Relaxed surfaces of TiTa2C2Au2 (R-3m)

Miller indices refer to the conventional cell with roughly a = 3.1 Å, c = 34.4 Å. A slab's termination, or an adsorbate's site, needn't be the most stable one. Unless it was free, the lattice is the bulk crystal's, which may come from another functional.

A (0001) slab (2 Au, 2 C, 2 Ta and 1 Ti atoms), relaxed in r2SCAN:
7
Lattice="3.165 0 0 -1.5825 2.741 0 0 0 23.9641" pbc="T T F"
Au 0 0 7.473
Ta 0 1.827 9.619
C 1.583 0.914 10.698
Ti 0 0 11.982
C 0 1.827 13.266
Ta 1.583 0.914 14.345
Au 0 0 16.491
